Relaxed structures: amorphous SiO2/HfO2 with an oxide layer of 50% Ba and 50% Mo

Each slab has the added oxide between SiO2 below and HfO2 above. Learned potentials melted, quenched and relaxed it. DFT then relaxed only its middle, for up to 12 steps.

A slab (Ba4Hf24Mo4O112Si24), relaxed in r2SCAN:
168
Lattice="10.5 0 0 0 10.5 0 0 0 30" pbc="T T F"
O 7.008 1.477 5.145
O 7.602 4.289 5.178
O 7.91 9.407 5.23
O 3.692 1.853 5.345
O 3.615 4.779 5.446
O 8.846 6.849 5.403
O 2.352 7.379 5.521
O 5.194 10.15 5.549
O 0.074 8.82 5.754
O 2.514 9.981 5.847
Si 6.789 10.482 5.79
Si 7.038 2.917 5.915
Si 9.007 8.393 5.956
Si 3.836 0.393 6.099
Si 3.943 3.288 6.1
Si 7.943 5.652 6.05
Si 1.629 8.667 6.242
Si 2.973 6.073 6.268
O 6.534 6.389 6.363
O 5.534 3.272 6.456
O 1.665 5.462 7.019
O 8.116 2.613 7.081
O 2.869 3.189 7.329
O 4.109 6.675 7.274
O 8.678 5.124 7.414
O 6.96 10.434 7.41
O 0.127 3.354 7.633
O 8.649 8.45 7.555
O 3.984 0.674 7.705
Si 5.672 6.67 7.694
Si 1.584 4.051 7.797
Si 9.042 3.619 7.929
O 1.655 8.47 7.868
Si 7.398 9.168 8.33
O 6.181 8.06 8.39
O 5.913 5.393 8.662
Si 4.452 0.627 9.251
Si 1 8.534 9.341
O 1.645 4.205 9.432
O 5.965 1.203 9.543
O 8.657 3.515 9.464
O 0.219 7.121 9.628
O 0.179 9.831 9.675
O 4.422 9.6 9.798
O 7.63 9.664 9.845
O 3.513 1.603 10.17
Si 5.253 5.504 10.167
O 4.351 6.873 10.212
O 4.399 4.142 10.309
O 2.225 8.446 10.458
Si 7.007 0.48 10.566
Si 3.809 8.346 10.632
Si 8.875 2.896 10.914
Si 1.173 3.942 10.947
O 8.731 6.096 10.94
O 8.332 1.368 10.954
Si 3.848 2.881 11.127
Si 10.24 6.66 11.098
O 10.493 2.808 11.166
O 6.253 5.566 11.408
O 0.647 5.325 11.612
O 2.426 3.331 11.793
O 6.229 0.172 11.929
O 8.117 3.782 12.001
Si 7.736 5.405 12.041
Ba 0.102 10.255 12.004
O 4.115 8.562 12.213
O 4.898 2.471 12.307
O 10.385 7.722 12.282
Mo 5.716 1.253 13.509
O 7.946 5.925 13.504
Si 4.056 8.952 13.752
O 7.338 1.508 13.982
O 2.587 9.658 14.1
O 5.205 10.014 14.178
Ba 10.174 6.081 14.328
O 4.166 7.629 14.681
O 4.951 1.946 14.947
O 0.155 10.413 14.967
O 2.305 1.529 15.647
Mo 1.726 10.422 15.645
O 9.334 3.932 16.084
O 2.203 6.654 16.198
Si 3.604 7.498 16.196
O 7.808 8.647 16.167
Ba 7.069 0.629 16.633
O 3.241 9.095 16.634
O 10.027 7.189 16.795
O 7.665 5.914 16.928
Ba 4.075 3.384 17
O 6.719 3.39 16.979
O 4.656 6.796 17.188
Mo 8.296 7.505 17.347
Mo 8.316 3.971 17.478
O 1.244 10.35 17.493
Hf 1.181 6.323 17.93
O 5.019 0.385 18.393
O 8.756 2.551 18.437
O 10.327 4.955 18.38
O 8.682 0.095 18.538
O 2.721 5.105 18.507
Hf 3.165 10.039 18.518
O 6.802 7.896 18.663
O 1.3 8.092 18.79
O 2.865 1.517 19.006
O 9.201 8.061 19.009
Hf 10.421 9.794 19.089
Hf 5.149 6.79 19.179
O 8.048 4.885 19.312
O 3.816 8.294 19.355
O 5.116 4.767 19.599
O 0.038 1.204 19.948
Hf 8.476 1.283 20.239
Hf 5.28 0.992 20.308
Hf 10.094 4.824 20.349
O 1.72 9.906 20.273
O 6.662 2.502 20.358
Hf 2.996 4.646 20.442
O 1.302 6.126 20.443
Hf 7.807 8.261 20.527
O 6.837 10.261 20.519
O 1.284 3.51 20.589
Hf 2.282 7.909 20.643
Hf 1.873 1.557 20.686
Hf 6.833 4.556 20.756
O 6.479 6.649 20.816
O 3.791 6.497 21.04
O 9.29 9.793 21.019
O 3.852 2.833 21.072
O 9.087 3.175 21.105
O 9.169 6.489 21.127
O 3.989 10.258 21.093
O 7.876 1.246 22.692
O 2.626 1.263 22.693
O 7.876 4.747 22.687
O 2.626 4.757 22.686
O 7.876 8.249 22.69
O 2.626 8.265 22.689
O 5.155 1.254 22.885
O 10.405 1.256 22.888
O 5.155 4.754 22.882
O 10.405 4.754 22.888
O 5.155 8.257 22.884
O 10.403 8.259 22.89
Hf 4.04 3.005 23.171
Hf 9.291 3.003 23.174
Hf 4.043 6.506 23.168
Hf 9.293 6.503 23.173
Hf 4.039 10.006 23.175
Hf 9.289 10.006 23.177
Hf 6.625 1.249 24.277
Hf 1.376 1.259 24.279
Hf 6.628 4.749 24.272
Hf 1.381 4.756 24.274
Hf 6.626 8.249 24.275
Hf 1.378 8.259 24.276
O 2.674 3.012 24.648
O 7.92 2.998 24.645
O 2.676 6.509 24.64
O 7.925 6.493 24.645
O 2.671 10.01 24.65
O 0.23 3.008 24.704
O 5.479 3.002 24.699
O 0.235 6.508 24.699
O 5.482 6.503 24.696
O 0.228 10.011 24.706
O 5.478 10.002 24.703
O 7.92 9.994 24.651

A slab (Ba4Hf24Mo4O112Si24), relaxed in r2SCAN:
168
Lattice="10.5 0 0 0 10.5 0 0 0 30" pbc="T T F"
O 9.705 2.914 5.147
O 0.666 5.363 5.066
O 2.442 7.147 5.435
O 4.953 0.424 5.506
O 10.183 0.298 5.574
O 7.594 1.298 5.586
O 0.193 8.203 5.672
O 2.316 9.972 5.672
Si 9.18 1.547 5.924
Si 10.303 4.247 5.881
O 4.221 5.457 5.914
Si 0.956 6.766 5.889
O 5.508 2.968 6.041
O 4.506 8.368 6.134
Si 0.749 9.684 6.138
Si 6.073 1.426 6.188
O 6.653 5.391 6.179
Si 3.874 9.891 6.209
O 9.153 5.271 6.34
Si 3.725 6.947 6.371
Si 5.353 4.503 6.558
O 0.578 3.699 7.202
Si 7.882 5.614 7.184
O 9.308 1.839 7.523
O 0.909 6.389 7.488
O 6.154 0.969 7.754
O 7.91 7.113 7.835
O 0.769 9.697 7.771
O 3.804 10.355 7.773
O 3.369 6.848 7.968
O 5.13 4.514 8.179
Si 10.492 2.656 8.298
O 7.689 4.542 8.406
Si 4.909 0.551 8.723
O 1.204 1.643 8.676
Si 2.011 6.292 8.674
Si 0.986 0.085 9.103
Si 6.319 4.755 9.26
O 4.374 1.926 9.398
O 2.264 4.829 9.398
Si 7.74 7.193 9.453
O 9.871 3.36 9.602
O 6.413 6.279 9.823
O 1.53 7.233 9.903
O 2.216 10.089 10.045
O 5.299 10.11 9.973
O 10.167 0.068 10.052
O 9.065 6.485 10.067
O 7.625 8.63 10.171
O 6.145 3.696 10.452
Si 4.926 2.667 10.717
Si 2.405 4.401 10.985
Si 10.006 3.408 11.221
O 3.693 3.486 11.336
O 1.086 3.635 11.494
Si 1.618 7.043 11.522
Si 10.024 0.425 11.647
Si 5.251 10.443 11.566
Si 9.211 6.261 11.668
Si 2.286 9.913 11.667
O 5.568 1.563 11.751
O 9.553 1.972 11.821
O 2.59 5.782 11.819
Si 7.752 8.811 11.809
O 9.133 4.638 11.857
O 0.157 6.771 12.143
O 2.202 8.383 12.148
O 8.92 9.867 12.167
O 3.752 10.375 12.161
O 1.02 0.222 12.284
O 8.1 7.283 12.344
O 6.325 9.472 12.277
O 2.473 3.548 14.27
Ba 5.558 2.913 14.515
O 9.812 0.776 14.605
O 8.013 3.93 14.556
O 1.686 6.334 14.799
O 7.85 9.163 14.781
O 4.473 5.439 14.967
Mo 2.768 5.006 15.182
O 4.17 9.007 15.269
Mo 8.498 0.092 15.542
O 3.954 1.288 15.684
O 7.293 1.363 15.679
O 8.373 6.375 15.774
Mo 8.126 4.664 16.113
Ba 5.98 7.352 16.405
Ba 1.106 1.933 16.459
Ba 0.202 7.556 16.524
Mo 4.124 10.234 16.488
O 6.446 4.474 16.779
O 9.614 4.101 16.947
O 2.455 4.492 16.875
O 9.442 10.004 17.013
O 2.399 9.922 17.052
O 5.846 9.899 17.061
O 4.36 5.836 18.646
O 7.865 5.798 18.643
O 4.175 0.556 18.664
O 0.744 5.846 18.682
O 0.745 0.591 18.818
O 0.849 3.288 18.826
O 4.295 3.332 18.808
O 7.71 8.529 18.793
O 0.719 8.559 18.843
O 4.252 8.553 18.783
O 7.74 0.541 18.887
O 7.805 3.315 18.912
Hf 2.582 4.624 19.041
Hf 6.053 4.558 19.066
Hf 9.565 4.568 19.139
Hf 2.456 9.866 19.192
Hf 6.035 9.889 19.167
Hf 9.465 9.928 19.165
Hf 4.242 1.982 20.314
Hf 0.772 7.174 20.326
Hf 4.307 7.186 20.278
Hf 7.797 7.176 20.29
Hf 0.78 1.968 20.372
Hf 7.747 1.951 20.365
O 6.069 6.045 20.48
O 2.552 6.071 20.469
O 2.529 0.825 20.61
O 5.937 0.845 20.58
O 9.52 0.845 20.625
O 9.536 6.051 20.565
O 2.546 3.374 20.757
O 6 3.359 20.767
O 9.578 3.354 20.789
O 2.513 8.568 20.776
O 6.005 8.575 20.773
O 9.49 8.59 20.762
O 0.776 7.448 22.447
O 0.768 2.198 22.465
O 4.271 2.195 22.46
O 7.769 2.199 22.459
O 4.271 7.447 22.457
O 7.77 7.449 22.45
O 0.776 4.723 22.649
O 4.273 4.723 22.65
O 7.774 4.726 22.648
O 0.774 9.978 22.643
O 4.275 9.974 22.656
O 7.772 9.976 22.651
Hf 2.524 3.607 22.943
Hf 6.024 3.609 22.939
Hf 9.522 3.611 22.944
Hf 2.523 8.86 22.935
Hf 6.024 8.861 22.941
Hf 9.523 8.864 22.929
Hf 0.772 0.943 24.045
Hf 4.274 0.946 24.045
Hf 7.773 0.948 24.043
Hf 0.776 6.2 24.033
Hf 4.275 6.194 24.04
Hf 7.774 6.199 24.035
O 2.523 2.24 24.419
O 6.021 2.24 24.414
O 9.517 2.244 24.421
O 2.518 7.492 24.41
O 6.027 7.489 24.413
O 9.524 7.494 24.4
O 2.526 5.049 24.465
O 6.024 5.048 24.463
O 9.525 5.054 24.463
O 2.519 10.297 24.464
O 6.026 10.298 24.471
O 9.525 10.3 24.461

A slab (Ba4Hf24Mo4O112Si24), relaxed in r2SCAN:
168
Lattice="10.5 0 0 0 10.5 0 0 0 31" pbc="T T F"
O 6.724 8.22 5.43
O 9.567 7.525 5.451
O 1.742 6.793 5.907
O 4.538 7.1 5.951
Si 8.147 7.855 6.219
Si 0.199 6.823 6.43
Si 5.357 8.448 6.368
O 7.968 3.675 6.6
O 10.166 5.298 6.679
Si 3.17 6.574 6.679
O 4.016 9.436 6.71
O 6.979 1.038 6.892
O 5.403 3.307 6.88
O 3.407 5.007 6.931
O 8.493 9.266 7.001
O 7.877 6.436 7.064
Si 6.842 2.643 7.228
Si 8.683 5.002 7.285
O 6.141 8.973 7.725
Si 7.304 10.127 7.713
Si 4.506 4.257 7.847
O 0.11 7.643 7.831
O 3.148 7.397 8.084
Si 3.329 9.028 8.159
O 1.824 9.548 8.408
O 6.963 2.756 8.838
O 5.345 5.358 8.76
O 3.683 3.305 8.858
O 8.854 4.557 8.859
Si 0.592 8.653 8.995
O 7.638 0.006 9.24
O 9.391 1.949 9.485
O 4.172 9.455 9.475
O 10.077 9.801 9.479
Si 8.323 3.193 9.614
Si 9.043 0.428 9.892
O 6.483 8.4 10.232
O 1.018 7.769 10.255
Si 5.283 5.665 10.383
Si 3.397 3.49 10.487
O 4.345 6.973 10.483
O 8.953 7.24 10.583
Si 4.893 8.493 10.56
O 2.087 4.356 10.913
O 4.697 4.312 11.049
Si 7.456 7.498 11.141
O 7.985 3.123 11.19
O 6.687 6.048 11.169
O 3.239 2.061 11.261
Si 10.398 7.379 11.341
O 8.84 0.433 11.558
O 0.326 6.017 12.017
O 4.764 8.979 12.089
O 2.353 10.095 12.164
Si 1.763 5.263 12.269
Si 7.989 2.012 12.395
O 10.251 8.65 12.363
Si 2.803 1.145 12.515
O 7.697 8.471 12.461
Si 8.92 9.553 12.68
O 2.942 6.149 12.782
O 6.717 1.332 12.931
Si 3.63 9.522 13.104
O 1.605 1.734 13.444
O 4.024 0.621 13.492
O 9.014 2.644 13.46
O 1.283 4.302 13.508
O 9.062 10.268 14.044
Si 1.399 3.021 14.417
O 3.33 8.671 14.389
Si 9.005 2.866 15.08
Ba 3.835 6.072 15.077
Ba 0.79 9.322 15.137
Ba 6.623 0.018 15.158
O 2.749 3.172 15.35
O 0.135 2.846 15.414
O 8.399 4.356 15.418
O 5.594 3.901 15.809
O 8.728 8.483 15.934
O 8.296 1.792 16.003
O 6.293 6.387 16.302
Mo 6.91 4.772 16.524
O 1.515 7.164 16.453
O 4.679 1.175 16.643
O 1.906 0.885 16.814
Mo 3.216 2.041 16.807
O 8.69 6.305 17.587
Mo 8.671 8.032 17.616
Ba 9.836 1.176 18.011
O 3.285 5.841 18.074
Mo 2.217 7.189 18.071
O 10.239 8.945 18.138
O 7.008 4.143 18.175
O 7.188 8.92 18.174
O 3.216 3.011 18.268
O 3.211 8.646 18.259
O 1.212 7.214 19.604
O 1.016 2.092 19.832
O 8.722 2.51 19.975
O 5.308 2.623 20.028
O 8.687 7.768 19.977
O 5.232 5.112 20.103
O 5.268 7.88 20.078
O 8.768 10.309 20.096
O 5.26 10.394 20.063
Hf 3.627 3.842 20.225
O 1.69 4.695 20.21
O 8.79 4.992 20.204
O 1.709 9.96 20.162
Hf 6.995 3.816 20.327
Hf 6.962 9.018 20.337
Hf 3.655 9.159 20.32
Hf 10.393 8.961 20.365
Hf 10.399 3.659 20.576
Hf 1.603 1.085 21.51
O 3.307 2.314 21.509
O 3.273 7.555 21.515
Hf 8.667 1.177 21.625
Hf 5.215 1.26 21.561
Hf 1.68 6.25 21.585
Hf 8.704 6.428 21.594
Hf 5.209 6.469 21.574
O 6.988 2.363 21.834
O 0.017 7.549 21.793
O 6.992 7.592 21.831
O 3.492 5.06 22.018
O 6.939 5.076 22.015
O 3.505 10.34 22.02
O 6.96 10.32 22.01
O 10.423 10.28 22.02
O 10.4 2.34 22.065
O 10.468 5.055 22.109
O 1.696 0.957 23.716
O 5.208 0.958 23.714
O 8.701 0.964 23.714
O 1.705 6.206 23.709
O 5.2 6.209 23.711
O 8.7 6.211 23.708
O 1.702 3.677 23.905
O 5.201 3.679 23.901
O 8.701 3.684 23.909
O 1.699 8.929 23.906
O 5.2 8.931 23.91
O 8.7 8.934 23.905
Hf 3.451 4.795 24.192
Hf 6.95 4.798 24.191
Hf 10.452 4.796 24.192
Hf 3.45 10.043 24.197
Hf 6.95 10.049 24.198
Hf 10.45 10.049 24.198
Hf 1.7 2.21 25.299
Hf 5.202 2.212 25.296
Hf 8.701 2.211 25.3
Hf 1.699 7.457 25.295
Hf 5.2 7.458 25.297
Hf 8.699 7.461 25.293
O 3.453 0.914 25.666
O 6.955 0.917 25.674
O 10.448 0.916 25.674
O 3.451 3.357 25.722
O 6.948 3.36 25.72
O 10.452 3.359 25.723
O 3.451 6.162 25.667
O 6.949 6.166 25.666
O 10.453 6.165 25.663
O 3.447 8.605 25.725
O 6.951 8.607 25.723
O 10.448 8.606 25.722

A slab (Ba4Hf24Mo4O112Si24), relaxed in r2SCAN:
168
Lattice="10.5 0 0 0 10.5 0 0 0 30" pbc="T T F"
O 8.241 4.316 5.066
O 5.349 4.508 5.199
O 0.232 5.026 5.185
O 10.277 2.437 5.588
O 2.716 5.594 5.599
O 0.695 7.567 5.656
Si 9.689 3.949 5.772
O 0.072 10.287 5.834
Si 6.854 4.629 5.881
O 8.18 1.117 6.028
Si 1.188 6.043 6.003
O 2.595 9.152 6.015
Si 3.985 4.705 6.124
O 5.634 1.477 6.248
Si 0.996 9.025 6.322
Si 9.772 1.103 6.386
O 3.477 3.138 6.363
O 6.851 6.189 6.391
O 5.046 8.304 6.827
Si 7.044 1.832 6.943
O 6.988 3.467 7.032
Si 4.295 1.884 7.06
Si 3.743 9.258 7.164
Si 5.669 6.847 7.33
O 3.729 0.395 7.377
O 9.613 4.097 7.399
O 4.532 5.652 7.375
O 0.929 5.877 7.614
O 0.747 9.041 7.933
O 9.845 1.242 8.037
O 7.288 1.22 8.439
O 4.702 2.615 8.444
Si 10.188 5.199 8.437
O 3.22 8.6 8.557
O 8.946 6.193 8.722
O 6.398 7.083 8.755
Si 1.748 8.722 9.145
Si 8.729 0.966 9.191
Si 7.644 6.528 9.634
O 2.531 3.55 9.68
O 0.217 4.642 9.825
O 8.801 9.931 9.755
Si 3.859 2.646 9.865
O 1.591 7.356 10.069
O 3.557 1.127 10.318
O 9.031 1.969 10.412
O 7.266 5.176 10.447
O 1.326 9.687 10.407
O 7.685 7.738 10.725
Si 1.444 4.128 10.78
O 4.589 3.376 11.135
Si 8.673 8.959 11.05
Si 1.044 8.316 11.294
O 4.284 9.164 11.285
O 9.985 8.091 11.498
Si 3.898 0.162 11.61
O 0.81 2.809 11.553
Si 9.73 2.572 11.743
Ba 4.154 6.798 11.702
O 1.945 5.191 11.847
O 6.929 2.93 11.918
Si 7.551 4.435 11.873
O 9.139 4.087 12.099
O 5.141 1.033 12.419
Si 5.386 2.661 12.39
O 8.39 9.864 12.351
O 2.653 0.298 12.717
O 1.851 8.232 12.676
O 9.477 1.636 13.031
O 6.901 5.326 13.041
Si 9.332 0.092 13.508
Si 1.919 9.652 13.584
O 0.321 9.984 13.641
O 5.12 3.327 13.832
O 4.818 8.111 14.052
Ba 0.243 5.509 14.196
O 2.518 6.589 14.809
Ba 5.948 10.306 14.808
O 8.482 10.366 14.84
Hf 6.409 4.596 14.96
O 2.62 9.413 14.977
O 7.45 2.77 15.446
Mo 3.961 7.378 15.398
O 5.126 5.999 15.539
O 8.023 5.608 15.575
O 9.37 8.285 16.314
O 1.656 3.204 16.495
O 10.471 0.446 16.552
O 0.56 5.622 16.708
Mo 9.085 10.002 16.821
Ba 2.423 0.686 16.863
O 4.069 8.251 16.935
O 5.932 4.006 17.025
O 7.678 0.633 17.09
O 5.402 1.47 17.146
Hf 7.975 6.852 17.119
Mo 7.049 2.51 17.176
O 6.702 8.384 17.268
Mo 1.673 4.576 17.586
O 3.38 5.105 17.593
O 8.446 3.009 18.194
O 6.844 5.87 18.45
O 9.156 6.776 18.729
O 1.366 9.478 18.673
O 9.172 9.64 18.655
O 3.684 2.808 18.838
Hf 5.351 8.522 18.819
O 3.898 10.08 18.797
Hf 5.129 4.71 18.953
O 1.536 6.471 19.067
Hf 4.968 1.264 19.187
O 1.162 3.861 19.214
O 4.555 6.664 19.19
O 6.307 2.757 19.278
Hf 0.255 7.999 19.33
O 6.393 10.384 19.478
O 6.801 8.096 20.248
Hf 7.836 6.36 20.303
O 1.43 1.199 20.364
Hf 2.424 2.868 20.409
Hf 8.011 3.185 20.373
Hf 2.927 6.696 20.423
Hf 8.053 9.863 20.392
Hf 2.451 9.969 20.362
O 6.557 4.766 20.619
O 3.679 4.735 20.723
O 8.711 1.291 20.786
O 9.158 4.752 20.83
O 3.997 8.442 20.814
O 3.949 1.264 20.921
O 1.461 8.242 20.903
O 9.282 8.234 20.881
O 2.727 3.021 22.509
O 7.977 3.014 22.51
O 2.726 6.515 22.509
O 7.976 6.518 22.509
O 2.725 10.014 22.508
O 7.975 10.017 22.511
O 0.006 3.015 22.706
O 5.255 3.015 22.707
O 0.004 6.511 22.706
O 5.255 6.517 22.705
O 0.002 10.014 22.706
O 5.256 10.016 22.706
Hf 4.143 1.265 22.99
Hf 9.391 1.265 22.992
Hf 4.141 4.766 22.993
Hf 9.391 4.763 22.993
Hf 4.141 8.267 22.991
Hf 9.39 8.263 22.992
Hf 1.479 3.015 24.096
Hf 6.729 3.015 24.096
Hf 1.478 6.512 24.096
Hf 6.727 6.516 24.095
Hf 1.477 10.013 24.093
Hf 6.729 10.015 24.097
O 0.334 1.265 24.519
O 2.775 1.267 24.461
O 5.583 1.265 24.521
O 8.026 1.268 24.468
O 0.332 4.763 24.522
O 2.775 4.768 24.468
O 5.582 4.767 24.52
O 8.023 4.766 24.464
O 0.334 8.263 24.516
O 2.776 8.265 24.466
O 5.584 8.268 24.519
O 8.026 8.266 24.468

A slab (Ba4Hf24Mo4O112Si24), relaxed in r2SCAN:
168
Lattice="10.5 0 0 0 10.5 0 0 0 30" pbc="T T F"
O 6.974 1.133 5.103
O 1.548 0.157 5.327
O 4.211 0.313 5.283
O 9.504 0.503 5.293
O 8.792 3.213 5.292
Si 8.408 1.641 5.691
O 10.424 8.464 5.82
O 9.564 5.928 5.941
Si 5.689 0.572 5.953
Si 2.854 0.858 5.999
Si 0.152 10.073 5.986
O 3.076 2.492 6.074
Si 8.686 4.574 6.238
O 7.142 5.053 6.219
O 6.045 9.573 6.447
Si 9.586 7.378 6.718
O 4.683 4.481 6.836
O 8.088 7.968 6.817
O 5.433 1.809 6.99
Si 4.251 2.934 7.136
O 8.391 1.663 7.326
Si 5.97 5.375 7.283
O 5.741 6.997 7.362
Si 6.633 8.383 7.36
O 2.651 0.529 7.609
O 0.215 10.229 7.622
O 0.504 2.255 7.664
O 9.149 4.119 7.731
Si 9.465 2.589 8.128
Si 1.196 0.878 8.243
O 10.138 7.206 8.251
O 3.826 2.789 8.675
O 6.43 4.784 8.719
O 6.766 9.087 8.802
O 9.263 2.378 9.712
O 0.771 0.742 9.83
Si 10.467 7.2 9.829
O 1.373 8.148 9.97
Si 3.691 3.231 10.206
Si 7.06 9.816 10.206
Si 6.148 5.082 10.273
O 5.897 0.445 10.4
O 2.31 3.998 10.356
O 0.437 5.731 10.366
O 5.704 6.638 10.386
O 8.553 10.47 10.397
Si 9.791 1.066 10.492
O 3.433 9.868 10.623
O 4.924 4.144 10.746
O 9.328 7.78 10.727
O 3.742 1.901 11.106
Si 4.482 0.477 11.21
O 7.375 4.828 11.348
Si 1.655 5.172 11.289
O 2.749 6.441 11.292
Mo 2.605 8.298 11.326
O 6.808 8.762 11.459
Si 5.75 7.542 11.729
O 10.065 1.315 12.054
O 4.344 8.116 12.187
O 1.594 8.717 12.626
O 4.814 0.265 12.771
O 1.517 4.708 12.78
Si 7.14 5.146 12.932
O 6.239 6.522 12.915
Ba 9.181 8.777 12.917
Si 9.711 1.567 13.626
O 8.095 1.771 13.63
O 6.409 3.851 13.606
O 8.261 5.631 14.039
Si 4.489 0.661 14.295
Ba 3.489 4.407 14.311
O 10.264 0.241 14.41
O 3.061 1.394 14.472
O 0.091 2.64 14.464
Si 7.001 2.6 14.547
O 5.683 1.667 14.793
O 2.453 6.77 14.848
O 10.279 7.578 14.904
O 7.392 8.356 15.054
O 4.434 9.824 15.206
Hf 1.282 1.257 15.458
Mo 7.383 6.676 15.457
O 5.778 6.128 15.612
Mo 1.292 7.669 15.731
O 7.696 3.038 15.893
O 1.955 9.444 15.924
O 2.08 3.149 16.299
Ba 9.902 4.179 16.639
O 8.15 6.435 17.041
Mo 3.75 9.472 16.974
O 0.973 6.726 17.193
O 4.221 7.822 17.179
O 0.611 1.04 17.252
O 3.913 4.761 17.403
O 4.915 0.216 17.57
Ba 7.706 1.036 17.735
Si 2.744 3.675 17.678
O 2.69 9.711 18.406
O 1.684 4.45 18.657
O 3.022 2.424 18.767
Hf 4.565 6.185 18.782
O 9.663 2.618 18.932
O 6.338 5.185 18.922
O 6.027 2.574 19.012
O 9.543 5.202 19.012
O 6.119 7.668 19.006
O 9.706 7.687 19.111
Hf 0.467 1.121 19.244
O 2.683 7.1 19.25
Hf 7.898 6.48 19.319
O 9.343 0.012 19.434
Hf 0.785 6.304 19.371
Hf 4.724 1.178 19.486
O 6.446 0.077 19.761
O 4.181 4.878 20.296
Hf 6.209 3.833 20.526
Hf 2.668 8.743 20.523
O 1.084 10.082 20.5
Hf 2.518 3.723 20.604
Hf 9.507 3.798 20.576
Hf 5.97 8.9 20.61
Hf 9.785 8.992 20.593
O 4.156 10.09 20.629
O 0.904 2.356 20.928
O 0.885 4.964 20.919
O 7.878 5.147 20.866
O 0.869 7.628 21.049
O 7.879 7.954 20.958
O 4.344 2.429 21.08
O 7.866 2.61 21.084
O 4.393 7.611 21.078
O 2.613 3.602 22.706
O 6.125 3.6 22.708
O 9.621 3.602 22.709
O 2.617 8.85 22.701
O 6.125 8.85 22.702
O 9.62 8.851 22.701
O 2.615 1.073 22.9
O 6.121 1.072 22.898
O 9.618 1.074 22.903
O 2.619 6.322 22.901
O 6.117 6.321 22.897
O 9.617 6.321 22.901
Hf 0.867 2.189 23.192
Hf 4.368 2.187 23.185
Hf 7.87 2.191 23.19
Hf 0.867 7.436 23.183
Hf 4.369 7.437 23.186
Hf 7.868 7.438 23.183
Hf 2.616 4.851 24.292
Hf 6.118 4.853 24.291
Hf 9.617 4.851 24.294
Hf 2.617 10.098 24.287
Hf 6.12 10.102 24.287
Hf 9.618 10.098 24.289
O 0.867 0.744 24.718
O 4.369 0.746 24.71
O 7.867 0.748 24.717
O 0.87 3.555 24.668
O 4.365 3.556 24.656
O 7.873 3.556 24.667
O 0.866 5.998 24.715
O 4.369 5.998 24.718
O 7.864 5.999 24.715
O 0.87 8.802 24.657
O 4.369 8.805 24.656
O 7.871 8.805 24.659
